Relaxed structures: F-43m GaAs(110) on P-3m1 Mg3Sb2(0001)

4 cells of GaAs(110) on 5 of Mg3Sb2(0001), with [1-10] along [1-100]; the film is strained by +0.9% and −1.2% in the plane and +0.0% along its normal. The learned potential PET-MAD placed the film on the substrate, for up to three pairs of terminations. DFT then relaxed up to 6 Å on each side of the interface, with the rest of the substrate held and the rest of the film rigid, and the same atoms of each slab alone.

The interface (48 As, 48 Ga, 60 Mg and 40 Sb atoms), relaxed in r2SCAN+rVV10:
196
Lattice="0 7.8965 0 -11.3976 -3.9483 0 0 0 64.8" pbc="T T F"
Mg -9.12 -2.626 6.883
Mg -6.841 1.322 6.883
Mg -2.282 1.322 6.883
Mg -4.561 5.27 6.883
Mg -0.002 5.27 6.883
Sb -6.84 -1.31 7.594
Sb -9.12 2.638 7.594
Sb -4.561 2.638 7.594
Sb -0.002 2.638 7.594
Sb -2.281 6.586 7.594
Mg -11.39 -3.945 9.331
Mg -9.11 0.003 9.331
Mg -4.551 0.003 9.331
Mg -6.831 3.952 9.331
Mg -2.272 3.952 9.331
Sb -9.117 -2.633 10.919
Sb -6.838 1.315 10.919
Sb -2.279 1.315 10.919
Sb -4.558 5.263 10.919
Sb 0.001 5.263 10.919
Mg -6.839 -1.316 11.925
Mg -9.118 2.632 11.925
Mg -4.559 2.632 11.925
Mg 0 2.632 11.925
Mg -2.28 6.58 11.925
Mg -9.118 -2.632 13.842
Mg -6.839 1.316 13.842
Mg -2.28 1.316 13.842
Mg -4.559 5.264 13.842
Mg 0 5.264 13.842
Sb -6.839 -1.316 14.848
Sb -9.118 2.632 14.848
Sb -4.559 2.632 14.848
Sb 0 2.632 14.848
Sb -2.28 6.58 14.848
Mg -9.118 0 16.485
Mg -4.559 0 16.485
Mg 0 0 16.485
Mg -6.839 3.948 16.485
Mg -2.28 3.948 16.485
Sb -9.118 -2.632 18.123
Sb -6.839 1.316 18.123
Sb -2.28 1.316 18.123
Sb -4.559 5.264 18.123
Sb 0 5.264 18.123
Mg -6.839 -1.316 19.128
Mg -9.118 2.632 19.128
Mg -4.559 2.632 19.128
Mg 0 2.632 19.128
Mg -2.28 6.58 19.128
Mg -9.118 -2.632 21.046
Mg -6.839 1.316 21.046
Mg -2.28 1.316 21.046
Mg -4.559 5.264 21.046
Mg 0 5.264 21.046
Sb -6.839 -1.316 22.051
Sb -9.118 2.632 22.051
Sb -4.559 2.632 22.051
Sb 0 2.632 22.051
Sb -2.28 6.58 22.051
Mg -9.118 0 23.689
Mg -4.559 0 23.689
Mg 0 0 23.689
Mg -6.839 3.948 23.689
Mg -2.28 3.948 23.689
Sb -9.118 -2.632 25.326
Sb -6.839 1.316 25.326
Sb -2.28 1.316 25.326
Sb -4.559 5.264 25.326
Sb 0 5.264 25.326
Mg -6.839 -1.316 26.331
Mg -9.118 2.632 26.331
Mg -4.559 2.632 26.331
Mg 0 2.632 26.331
Mg -2.28 6.58 26.331
Mg -9.118 -2.632 28.249
Mg -6.839 1.316 28.249
Mg -2.28 1.316 28.249
Mg -4.559 5.264 28.249
Mg 0 5.264 28.249
Sb -4.554 2.646 29.131
Sb -9.164 2.654 29.194
Sb -6.851 -1.364 29.322
Sb -11.387 -1.305 29.321
Sb -2.277 6.549 29.293
Mg -6.87 3.829 30.535
Mg -2.464 3.904 30.777
Mg -8.998 0.148 30.935
Mg -4.309 0.117 30.948
Mg -11.025 -3.699 31.236
Sb -6.624 1.454 32.084
Sb -2.289 1.486 32.471
Sb -10.632 1.663 32.776
Sb -4.139 5.498 32.929
Sb -9.117 -2.452 33.139
Mg -0.176 3.046 33.226
Mg -6.711 -1.028 33.288
Mg -4.58 2.765 33.413
Mg -1.729 6.831 33.551
Mg -8.167 2.869 33.885
Ga -10.351 -2.496 35.675
Ga -10.564 1.46 35.68
As -6.162 3.381 35.689
Ga -4.66 5.373 35.671
As -6.146 -0.597 35.765
As -0.464 3.38 35.758
As -0.489 7.426 35.753
Ga -4.899 1.373 36.185
As -8.943 1.417 37.626
As -8.91 -2.566 37.68
As -3.208 5.347 37.677
Ga -7.532 -0.567 37.76
Ga -1.771 -0.573 37.769
As -3.188 1.413 37.834
Ga -7.486 3.355 37.792
Ga -1.767 3.392 37.771
Ga -10.326 -2.552 39.703
As -6.091 -0.572 39.736
Ga -10.319 1.411 39.689
As -0.352 3.382 39.75
Ga -4.625 5.368 39.695
Ga -4.676 1.403 39.778
As -6.062 3.394 39.757
As -0.365 7.322 39.754
As -8.923 -2.542 41.727
Ga -7.491 -0.569 41.728
Ga -1.792 -0.569 41.728
As -8.923 1.406 41.727
As -3.224 1.406 41.727
Ga -7.491 3.38 41.728
Ga -1.792 3.38 41.728
As -3.224 5.354 41.727
Ga -10.34 -2.543 43.725
As -6.074 -0.568 43.725
Ga -10.34 1.405 43.725
Ga -4.641 1.405 43.725
As -6.074 3.38 43.725
As -0.375 3.38 43.725
Ga -4.641 5.354 43.725
As -0.375 7.329 43.725
As -8.923 -2.542 45.722
Ga -7.491 -0.569 45.722
Ga -1.792 -0.569 45.722
As -8.923 1.406 45.722
As -3.224 1.406 45.722
Ga -7.491 3.38 45.722
Ga -1.792 3.38 45.722
As -3.224 5.354 45.722
Ga -10.34 -2.543 47.719
As -6.074 -0.568 47.719
Ga -10.34 1.405 47.719
Ga -4.641 1.405 47.719
As -6.074 3.38 47.719
As -0.375 3.38 47.719
Ga -4.641 5.354 47.719
As -0.375 7.329 47.719
As -8.923 -2.542 49.717
Ga -7.491 -0.569 49.717
Ga -1.792 -0.569 49.717
As -8.923 1.406 49.717
As -3.224 1.406 49.717
Ga -7.491 3.38 49.717
Ga -1.792 3.38 49.717
As -3.224 5.354 49.717
Ga -10.34 -2.543 51.714
As -6.074 -0.568 51.714
Ga -10.34 1.405 51.714
Ga -4.641 1.405 51.714
As -6.074 3.38 51.714
As -0.375 3.38 51.714
Ga -4.641 5.354 51.714
As -0.375 7.329 51.714
As -8.948 -2.543 53.726
Ga -7.505 -0.569 53.693
Ga -1.807 -0.569 53.693
As -8.948 1.405 53.726
As -3.249 1.405 53.726
Ga -7.505 3.379 53.693
Ga -1.807 3.379 53.693
As -3.249 5.354 53.726
As -6.064 -0.572 55.688
As -6.064 3.376 55.688
As -0.365 3.376 55.688
As -0.365 7.324 55.688
Ga -10.325 -2.546 55.791
Ga -10.325 1.402 55.791
Ga -4.626 1.402 55.791
Ga -4.626 5.35 55.791
Ga -7.899 -0.576 57.262
Ga -2.2 -0.576 57.262
Ga -7.899 3.372 57.262
Ga -2.2 3.372 57.262
As -9.102 -2.551 57.94
As -9.102 1.398 57.94
As -3.404 1.398 57.94
As -3.404 5.346 57.94

The strained slab of F-43m GaAs(110) alone (48 As and 48 Ga atoms), relaxed in r2SCAN+rVV10:
96
Lattice="0 7.8965 0 -11.3976 -3.9483 0 0 0 35.84" pbc="T T F"
As -6.268 -0.572 6.702
As -6.268 3.376 6.702
As -0.568 3.374 6.701
As -0.569 7.322 6.701
Ga -10.762 -2.549 7.377
Ga -10.763 1.401 7.379
Ga -5.064 1.402 7.378
Ga -5.064 5.351 7.378
Ga -1.79 -0.569 8.85
Ga -1.79 3.379 8.85
Ga -7.489 -0.569 8.85
Ga -7.489 3.38 8.85
As -8.928 -2.544 8.951
As -8.928 1.406 8.952
As -3.229 1.405 8.95
As -3.229 5.353 8.951
Ga -10.365 -2.541 10.947
As -6.109 -0.565 10.915
Ga -10.366 1.408 10.948
Ga -4.666 1.409 10.948
As -6.11 3.382 10.914
As -0.41 3.381 10.915
Ga -4.666 5.356 10.948
As -0.41 7.331 10.914
As -8.936 -2.539 12.927
Ga -7.504 -0.566 12.927
Ga -1.805 -0.566 12.927
As -8.936 1.409 12.927
As -3.237 1.409 12.927
Ga -7.504 3.382 12.927
Ga -1.805 3.382 12.927
As -3.237 5.357 12.927
Ga -10.353 -2.54 14.924
As -6.087 -0.565 14.924
Ga -10.353 1.408 14.924
Ga -4.655 1.408 14.924
As -6.087 3.383 14.924
As -0.388 3.383 14.924
Ga -4.655 5.356 14.924
As -0.388 7.331 14.924
As -8.936 -2.539 16.921
Ga -7.504 -0.566 16.921
Ga -1.805 -0.566 16.921
As -8.936 1.409 16.921
As -3.237 1.409 16.921
Ga -7.504 3.382 16.921
Ga -1.805 3.382 16.921
As -3.237 5.357 16.921
Ga -10.353 -2.54 18.919
As -6.087 -0.565 18.919
Ga -10.353 1.408 18.919
Ga -4.655 1.408 18.919
As -6.087 3.383 18.919
As -0.388 3.383 18.919
Ga -4.655 5.356 18.919
As -0.388 7.331 18.919
As -8.936 -2.539 20.916
Ga -7.504 -0.566 20.916
Ga -1.805 -0.566 20.916
As -8.936 1.409 20.916
As -3.237 1.409 20.916
Ga -7.504 3.382 20.916
Ga -1.805 3.382 20.916
As -3.237 5.357 20.916
Ga -10.353 -2.54 22.913
As -6.087 -0.565 22.913
Ga -10.353 1.408 22.913
Ga -4.655 1.408 22.913
As -6.087 3.383 22.913
As -0.388 3.383 22.913
Ga -4.655 5.356 22.913
As -0.388 7.331 22.913
As -8.961 -2.54 24.925
Ga -7.519 -0.566 24.892
Ga -1.82 -0.566 24.892
As -8.961 1.408 24.925
As -3.263 1.408 24.925
Ga -7.519 3.382 24.892
Ga -1.82 3.382 24.892
As -3.263 5.356 24.925
As -6.077 -0.57 26.887
As -6.077 3.379 26.887
As -0.379 3.379 26.887
As -0.379 7.327 26.887
Ga -10.338 -2.543 26.99
Ga -10.338 1.405 26.99
Ga -4.639 1.405 26.99
Ga -4.639 5.353 26.99
Ga -7.912 -0.573 28.461
Ga -2.213 -0.573 28.461
Ga -7.912 3.375 28.461
Ga -2.213 3.375 28.461
As -9.116 -2.548 29.139
As -9.116 1.4 29.139
As -3.417 1.4 29.139
As -3.417 5.348 29.139
